Relaxed crystal structures

HgAl2Se4 (I-42m), relaxed in r2SCAN:
{"group": "I-42m", "cell": {"a": 5.499, "c": 11.952}, "sites": [["Hg", "2a", 0, 0, 0], ["Al", "4d", 0, 0.5, 0.25], ["Se", "8i", 0.2771, 0.2771, 0.1311]]}

ZnAl2Se4 (I-42m), relaxed in r2SCAN:
{"group": "I-42m", "cell": {"a": 5.454, "c": 11.308}, "sites": [["Zn", "2a", 0, 0, 0], ["Al", "4d", 0, 0.5, 0.25], ["Se", "8i", 0.263, 0.263, 0.1225]]}

HgIn2S4 (I-42m), relaxed in r2SCAN:
{"group": "I-42m", "cell": {"a": 5.592, "c": 11.611}, "sites": [["Hg", "2a", 0, 0, 0], ["In", "4d", 0, 0.5, 0.25], ["S", "8i", 0.272, 0.272, 0.1213]]}

CdGa2S4 (P-42c), relaxed in r2SCAN:
{"group": "P-42c", "cell": {"a": 5.567, "c": 10.36}, "sites": [["Cd", "2e", 0, 0, 0], ["Ga", "2f", 0.5, 0.5, 0], ["Ga", "2d", 0, 0.5, 0.25], ["S", "8n", 0.2628, 0.2687, 0.1338]]}

CdGa2S4 (P-42c), relaxed in r2SCAN:
{"group": "P-42c", "cell": {"a": 5.559, "c": 10.155}, "sites": [["Cd", "2b", 0.5, 0, 0.25], ["Ga", "2f", 0.5, 0.5, 0], ["Ga", "2d", 0, 0.5, 0.25], ["S", "8n", 0.2275, 0.2665, 0.1122]]}

HgIn2S4 (P-42c), relaxed in r2SCAN:
{"group": "P-42c", "cell": {"a": 5.717, "c": 11.14}, "sites": [["Hg", "2b", 0.5, 0, 0.25], ["In", "2f", 0.5, 0.5, 0], ["In", "2d", 0, 0.5, 0.25], ["S", "8n", 0.2294, 0.2436, 0.1144]]}
